Relaxed structures from a DFT study of these cases:
- the reaction Sn* + Hacac(g) → Sn(acac)* + H* (on O) at a top Sn atom (originally bonded to 5 O) on bare rutile SnO2(110)
- a top Sn atom (originally bonded to 5 O) carrying 1 acac (the surface has 1 H on its O atoms) on bare rutile SnO2(110)

They can include metastable forms and reference structures, such as a clean host or a free molecule. Learned potentials proposed many of the starting structures, and made any amorphous part.

A slab (C5H8O98Sn48), relaxed in r2SCAN+rVV10 with the first 72 atoms held:
159
Lattice="11.7086 0 0 4.0184 10.9974 0 0 0 32.5" pbc="T T F"
O 7.163 0.916 6
O 9.784 2.749 6
O 12.405 4.582 6
O 3.318 6.415 6
O 5.939 8.248 6
O 8.56 10.081 6
Sn 5.852 0 7.164
Sn 8.473 1.833 7.164
Sn 11.095 3.666 7.164
Sn 13.716 5.498 7.164
Sn 4.628 7.331 7.164
Sn 7.25 9.164 7.164
O 9.682 0.104 7.285
O 4.644 1.728 7.286
O 12.303 1.937 7.285
O 7.265 3.561 7.286
O 3.216 3.77 7.285
O 9.886 5.394 7.286
O 5.837 5.603 7.285
O 12.507 7.226 7.286
O 8.458 7.436 7.285
O 3.42 9.059 7.286
O 11.079 9.269 7.285
O 6.041 10.892 7.286
Sn 11.706 0 7.57
Sn 2.619 1.833 7.57
Sn 5.24 3.666 7.57
Sn 7.861 5.498 7.57
Sn 10.482 7.331 7.57
Sn 13.104 9.164 7.57
O 7.163 0.916 8.616
O 9.784 2.749 8.616
O 12.405 4.582 8.616
O 3.318 6.415 8.616
O 5.939 8.248 8.616
O 8.56 10.08 8.616
O 11.706 0 9.556
O 2.619 1.833 9.556
O 5.24 3.666 9.556
O 7.861 5.499 9.556
O 10.482 7.332 9.556
O 13.103 9.165 9.556
Sn 7.163 0.916 10.634
Sn 9.784 2.749 10.634
Sn 12.405 4.582 10.634
Sn 3.317 6.415 10.634
Sn 5.939 8.248 10.634
Sn 8.56 10.081 10.634
O 9.226 0.756 10.745
O 5.099 1.077 10.744
O 11.847 2.589 10.745
O 7.72 2.91 10.744
O 2.76 4.421 10.745
O 10.341 4.743 10.744
O 5.381 6.254 10.745
O 12.962 6.576 10.744
O 8.002 8.087 10.745
O 3.875 8.409 10.744
O 10.623 9.92 10.745
O 6.496 10.242 10.744
Sn 1.308 0.916 10.898
Sn 3.929 2.749 10.898
Sn 6.551 4.582 10.898
Sn 9.172 6.415 10.898
Sn 11.793 8.248 10.898
Sn 14.414 10.081 10.898
O 11.706 0 12.166
O 2.619 1.833 12.166
O 5.24 3.666 12.166
O 7.861 5.498 12.166
O 10.482 7.331 12.166
O 13.104 9.164 12.166
O 7.173 0.935 12.72
O 9.81 2.754 12.745
O 12.392 4.56 12.743
O 3.307 6.392 12.719
O 5.936 8.256 12.716
O 8.555 10.088 12.715
Sn 5.861 0.004 13.968
Sn 8.492 1.846 14.018
Sn 13.696 5.486 14.012
Sn 4.622 7.327 13.97
Sn 7.25 9.163 13.984
O 9.641 0.152 14.139
O 4.68 1.673 14.147
O 7.304 3.514 14.134
Sn 11.094 3.665 14.09
O 5.798 5.663 14.123
O 12.542 7.176 14.142
O 8.416 7.497 14.129
O 3.454 8.995 14.111
O 11.04 9.329 14.128
Sn 2.624 1.829 14.245
O 12.28 1.979 14.191
Sn 5.248 3.67 14.221
O 3.181 3.812 14.172
O 9.92 5.348 14.161
Sn 7.863 5.502 14.247
Sn 10.482 7.334 14.244
Sn 13.102 9.162 14.246
O 6.085 10.839 14.152
Sn 15.717 10.987 14.225
O 7.138 0.914 15.318
O 3.332 6.423 15.314
O 5.934 8.254 15.328
O 8.562 10.085 15.321
O 9.759 2.734 15.391
O 12.427 4.604 15.384
O 5.279 3.678 16.234
O 4.02 10.888 16.23
O 2.686 1.768 16.308
O 7.82 5.552 16.263
O 10.45 7.399 16.259
O 13.104 9.153 16.266
Sn 7.158 0.92 17.297
O 11.853 2.594 17.348
Sn 3.327 6.411 17.292
Sn 5.933 8.259 17.309
Sn 8.567 10.068 17.298
Sn 12.398 4.577 17.44
O 10.363 4.709 17.422
O 9.166 0.768 17.527
Sn 9.798 2.738 17.459
O 2.77 4.459 17.516
Sn 1.238 0.889 17.571
O 5.105 1.023 17.635
Sn 3.987 2.794 17.602
O 7.717 2.842 17.556
O 5.351 6.311 17.61
O 13.038 6.542 17.562
O 7.952 8.147 17.631
O 3.918 8.353 17.628
O 10.579 9.985 17.618
O 6.541 10.219 17.624
Sn 6.574 4.587 17.701
Sn 9.191 6.396 17.684
Sn 11.8 8.239 17.688
Sn 14.385 10.071 17.726
O 11.712 0.023 18.847
O 2.579 1.878 18.898
O 5.237 3.661 18.867
O 7.895 5.473 18.884
O 10.506 7.304 18.869
O 13.092 9.14 18.901
H 2.139 2.477 19.519
O 9.938 2.765 19.513
O 12.404 4.334 19.503
H 12.801 6.829 20.323
H 7.546 3.224 20.431
C 9.636 3.611 20.429
C 11.747 4.987 20.416
C 10.467 4.66 20.849
C 12.493 6.098 21.075
C 8.355 3.358 21.152
H 13.404 5.692 21.525
H 10.066 5.285 21.635
H 8.457 2.421 21.707
H 8.095 4.16 21.838
H 11.904 6.606 21.834

A slab (C5H8O98Sn48), relaxed in r2SCAN+rVV10 with the first 72 atoms held:
159
Lattice="11.7086 0 0 4.0184 10.9974 0 0 0 32.5" pbc="T T F"
O 7.163 0.916 6
O 9.784 2.749 6
O 12.405 4.582 6
O 3.318 6.415 6
O 5.939 8.248 6
O 8.56 10.081 6
Sn 5.852 0 7.164
Sn 8.473 1.833 7.164
Sn 11.095 3.666 7.164
Sn 13.716 5.498 7.164
Sn 4.628 7.331 7.164
Sn 7.25 9.164 7.164
O 9.682 0.104 7.285
O 4.644 1.728 7.286
O 12.303 1.937 7.285
O 7.265 3.561 7.286
O 3.216 3.77 7.285
O 9.886 5.394 7.286
O 5.837 5.603 7.285
O 12.507 7.226 7.286
O 8.458 7.436 7.285
O 3.42 9.059 7.286
O 11.079 9.269 7.285
O 6.041 10.892 7.286
Sn 11.706 0 7.57
Sn 2.619 1.833 7.57
Sn 5.24 3.666 7.57
Sn 7.861 5.498 7.57
Sn 10.482 7.331 7.57
Sn 13.104 9.164 7.57
O 7.163 0.916 8.616
O 9.784 2.749 8.616
O 12.405 4.582 8.616
O 3.318 6.415 8.616
O 5.939 8.248 8.616
O 8.56 10.08 8.616
O 11.706 0 9.556
O 2.619 1.833 9.556
O 5.24 3.666 9.556
O 7.861 5.499 9.556
O 10.482 7.332 9.556
O 13.103 9.165 9.556
Sn 7.163 0.916 10.634
Sn 9.784 2.749 10.634
Sn 12.405 4.582 10.634
Sn 3.317 6.415 10.634
Sn 5.939 8.248 10.634
Sn 8.56 10.081 10.634
O 9.226 0.756 10.745
O 5.099 1.077 10.744
O 11.847 2.589 10.745
O 7.72 2.91 10.744
O 2.76 4.421 10.745
O 10.341 4.743 10.744
O 5.381 6.254 10.745
O 12.962 6.576 10.744
O 8.002 8.087 10.745
O 3.875 8.409 10.744
O 10.623 9.92 10.745
O 6.496 10.242 10.744
Sn 1.308 0.916 10.898
Sn 3.929 2.749 10.898
Sn 6.551 4.582 10.898
Sn 9.172 6.415 10.898
Sn 11.793 8.248 10.898
Sn 14.414 10.081 10.898
O 11.706 0 12.166
O 2.619 1.833 12.166
O 5.24 3.666 12.166
O 7.861 5.498 12.166
O 10.482 7.331 12.166
O 13.104 9.164 12.166
O 7.186 0.921 12.718
O 9.808 2.756 12.747
O 12.377 4.58 12.747
O 3.292 6.414 12.719
O 5.931 8.257 12.715
O 8.566 10.073 12.715
Sn 5.858 0.005 13.964
Sn 8.493 1.85 14.014
Sn 13.694 5.484 14.015
Sn 4.62 7.327 13.967
Sn 7.249 9.165 13.987
O 4.688 1.672 14.126
O 7.297 3.511 14.146
Sn 11.094 3.666 14.101
O 3.179 3.823 14.138
O 5.791 5.661 14.121
O 8.41 7.495 14.116
O 11.048 9.327 14.15
O 6.089 10.835 14.121
Sn 0.007 0.005 14.223
O 9.646 0.147 14.17
O 12.275 1.988 14.152
Sn 5.237 3.667 14.242
O 9.912 5.345 14.16
Sn 7.853 5.499 14.246
O 12.541 7.187 14.175
Sn 10.472 7.329 14.221
O 3.451 9.004 14.151
Sn 13.104 9.165 14.239
Sn 2.625 1.835 14.253
O 7.154 0.897 15.306
O 3.329 6.427 15.309
O 5.932 8.248 15.325
O 8.572 10.076 15.327
O 9.761 2.722 15.397
O 12.425 4.612 15.397
O 10.41 7.386 16.23
O 4.08 10.955 16.229
O 2.678 1.789 16.267
O 5.23 3.674 16.261
O 7.796 5.561 16.26
O 13.104 9.166 16.311
Sn 7.149 0.934 17.275
Sn 3.323 6.409 17.283
Sn 5.934 8.26 17.306
Sn 8.558 10.079 17.308
O 11.831 2.606 17.375
O 10.351 4.729 17.403
O 7.723 2.847 17.518
Sn 9.795 2.751 17.47
O 2.751 4.495 17.543
Sn 12.395 4.575 17.467
O 9.153 0.749 17.576
O 5.138 1.008 17.616
O 5.339 6.332 17.627
O 13.025 6.587 17.555
O 7.965 8.144 17.629
Sn 11.741 8.205 17.581
O 3.887 8.367 17.6
O 10.61 9.971 17.639
Sn 14.469 10.132 17.588
O 6.53 10.191 17.615
Sn 1.314 0.959 17.708
Sn 3.927 2.766 17.713
Sn 6.544 4.576 17.684
Sn 9.161 6.386 17.693
O 10.507 7.325 18.85
O 11.688 0.002 18.851
O 2.626 1.846 18.89
O 5.26 3.657 18.885
O 7.863 5.467 18.878
O 13.143 9.11 18.903
O 9.868 2.787 19.523
O 12.295 4.472 19.515
H 12.843 9.571 19.692
H 7.458 3.173 20.403
C 9.536 3.648 20.42
C 11.613 5.079 20.42
H 12.861 6.796 20.414
C 10.331 4.718 20.839
C 8.247 3.378 21.128
C 12.33 6.179 21.139
H 9.908 5.332 21.621
H 8.376 2.482 21.743
H 11.657 6.796 21.73
H 7.94 4.205 21.763
H 13.078 5.727 21.797

A slab (C5H8O98Sn48), relaxed in r2SCAN+rVV10 with the first 72 atoms held:
159
Lattice="11.7086 0 0 4.0184 10.9974 0 0 0 32.5" pbc="T T F"
O 7.163 0.916 6
O 9.784 2.749 6
O 12.405 4.582 6
O 3.318 6.415 6
O 5.939 8.248 6
O 8.56 10.081 6
Sn 5.852 0 7.164
Sn 8.473 1.833 7.164
Sn 11.095 3.666 7.164
Sn 13.716 5.498 7.164
Sn 4.628 7.331 7.164
Sn 7.25 9.164 7.164
O 9.682 0.104 7.285
O 4.644 1.728 7.286
O 12.303 1.937 7.285
O 7.265 3.561 7.286
O 3.216 3.77 7.285
O 9.886 5.394 7.286
O 5.837 5.603 7.285
O 12.507 7.226 7.286
O 8.458 7.436 7.285
O 3.42 9.059 7.286
O 11.079 9.269 7.285
O 6.041 10.892 7.286
Sn 11.706 0 7.57
Sn 2.619 1.833 7.57
Sn 5.24 3.666 7.57
Sn 7.861 5.498 7.57
Sn 10.482 7.331 7.57
Sn 13.104 9.164 7.57
O 7.163 0.916 8.616
O 9.784 2.749 8.616
O 12.405 4.582 8.616
O 3.318 6.415 8.616
O 5.939 8.248 8.616
O 8.56 10.08 8.616
O 11.706 0 9.556
O 2.619 1.833 9.556
O 5.24 3.666 9.556
O 7.861 5.499 9.556
O 10.482 7.332 9.556
O 13.103 9.165 9.556
Sn 7.163 0.916 10.634
Sn 9.784 2.749 10.634
Sn 12.405 4.582 10.634
Sn 3.317 6.415 10.634
Sn 5.939 8.248 10.634
Sn 8.56 10.081 10.634
O 9.226 0.756 10.745
O 5.099 1.077 10.744
O 11.847 2.589 10.745
O 7.72 2.91 10.744
O 2.76 4.421 10.745
O 10.341 4.743 10.744
O 5.381 6.254 10.745
O 12.962 6.576 10.744
O 8.002 8.087 10.745
O 3.875 8.409 10.744
O 10.623 9.92 10.745
O 6.496 10.242 10.744
Sn 1.308 0.916 10.898
Sn 3.929 2.749 10.898
Sn 6.551 4.582 10.898
Sn 9.172 6.415 10.898
Sn 11.793 8.248 10.898
Sn 14.414 10.081 10.898
O 11.706 0 12.166
O 2.619 1.833 12.166
O 5.24 3.666 12.166
O 7.861 5.498 12.166
O 10.482 7.331 12.166
O 13.104 9.164 12.166
O 7.176 0.938 12.719
O 9.796 2.773 12.745
O 12.377 4.577 12.746
O 3.308 6.394 12.719
O 5.947 8.237 12.714
O 8.566 10.068 12.715
Sn 5.859 0.005 13.968
Sn 8.494 1.846 14.015
Sn 13.695 5.485 14.016
Sn 4.62 7.326 13.966
Sn 7.25 9.165 13.982
O 9.648 0.157 14.142
O 4.682 1.667 14.115
Sn 11.096 3.664 14.093
O 3.174 3.818 14.134
O 12.548 7.181 14.135
O 3.46 8.999 14.121
O 11.045 9.333 14.116
O 6.084 10.83 14.125
O 12.27 1.982 14.161
O 7.296 3.518 14.171
Sn 5.229 3.659 14.22
O 9.911 5.353 14.19
Sn 7.86 5.497 14.243
O 5.803 5.657 14.158
Sn 10.492 7.341 14.219
O 8.415 7.487 14.16
Sn 13.108 9.169 14.246
Sn 4.018 10.993 14.25
Sn 2.618 1.828 14.253
O 7.144 0.914 15.314
O 3.338 6.419 15.316
O 5.938 8.242 15.318
O 8.565 10.076 15.325
O 9.754 2.741 15.388
O 12.421 4.61 15.392
O 5.197 3.64 16.233
O 10.487 7.428 16.227
O 2.673 1.774 16.267
O 7.818 5.537 16.311
O 13.112 9.171 16.265
O 4.051 10.918 16.263
Sn 7.159 0.919 17.291
Sn 3.318 6.411 17.294
Sn 5.928 8.266 17.291
Sn 8.561 10.084 17.306
O 11.835 2.617 17.36
O 10.335 4.73 17.418
O 9.157 0.781 17.531
Sn 9.802 2.74 17.451
O 7.717 2.869 17.54
O 2.763 4.485 17.549
Sn 12.4 4.577 17.46
O 13.021 6.557 17.539
O 5.139 1.024 17.623
Sn 6.486 4.53 17.577
O 5.372 6.307 17.616
Sn 9.247 6.448 17.564
O 7.963 8.116 17.62
O 3.918 8.339 17.626
O 10.58 9.972 17.613
O 6.547 10.18 17.625
Sn 1.288 0.938 17.693
Sn 3.903 2.744 17.727
Sn 11.824 8.262 17.698
Sn 14.409 10.091 17.713
O 10.486 7.307 18.847
O 11.703 0.008 18.874
O 2.599 1.831 18.89
O 5.262 3.676 18.871
O 7.893 5.458 18.851
O 13.113 9.159 18.902
O 9.913 2.763 19.506
O 12.287 4.483 19.513
H 7.764 5.677 19.778
H 12.663 6.91 20.44
H 7.511 3.157 20.503
C 9.61 3.543 20.475
C 11.633 5.049 20.455
C 10.379 4.621 20.918
C 8.35 3.186 21.206
C 12.336 6.161 21.165
H 8.459 2.173 21.603
H 13.233 5.749 21.636
H 9.99 5.158 21.773
H 11.716 6.64 21.919
H 8.122 3.865 22.025
